Relaxed structures: Im-3m Cs(110) on Pm-3m TiRe(110)

1 cell of Cs(110) on 2 of TiRe(110), with [1-11] along [1-11]; the film is strained by +0.5% and +0.5% in the plane and −0.1% along its normal. The learned potential PET-MAD placed the film on the substrate, for up to three pairs of terminations. DFT then relaxed up to 6 Å on each side of the interface, with the rest of the substrate held and the rest of the film rigid, and the same atoms of each slab alone.

The interface (Cs3Re12Ti12), relaxed in r2SCAN+rVV10:
27
Lattice="3.0969 4.3797 0 -3.0969 4.3797 0 0 0 36" pbc="T T F"
Ti 0.002 2.188 6.539
Ti 0.002 6.567 6.539
Re -1.548 4.374 6.619
Re 1.549 4.374 6.619
Re -1.547 2.188 8.674
Ti -3.095 4.378 8.735
Ti 0.002 4.378 8.735
Re -1.547 6.568 8.674
Ti -0.001 2.19 10.884
Re -1.548 4.379 10.894
Re 1.549 4.379 10.894
Ti -0.001 6.569 10.884
Re 1.548 2.19 13.066
Ti -0.002 4.38 13.067
Ti 3.096 4.38 13.067
Re 1.547 6.569 13.07
Ti -0.005 2.191 15.25
Ti 0.002 6.57 15.247
Re -1.548 4.378 15.277
Re 1.549 4.382 15.277
Re 1.513 2.192 17.413
Ti 0.003 4.406 17.399
Ti 0.003 8.732 17.398
Re -1.504 2.195 17.469
Cs -1.609 6.232 20.755
Cs -1.665 2.788 25.148
Cs 1.434 2.786 29.493

The strained slab of Im-3m Cs(110) alone (Cs3), relaxed in r2SCAN+rVV10:
3
Lattice="3.0969 4.3797 0 -3.0969 4.3797 0 0 0 22.4" pbc="T T F"
Cs 1.417 2.956 6.833
Cs -1.685 2.819 11.223
Cs 1.413 2.818 15.567
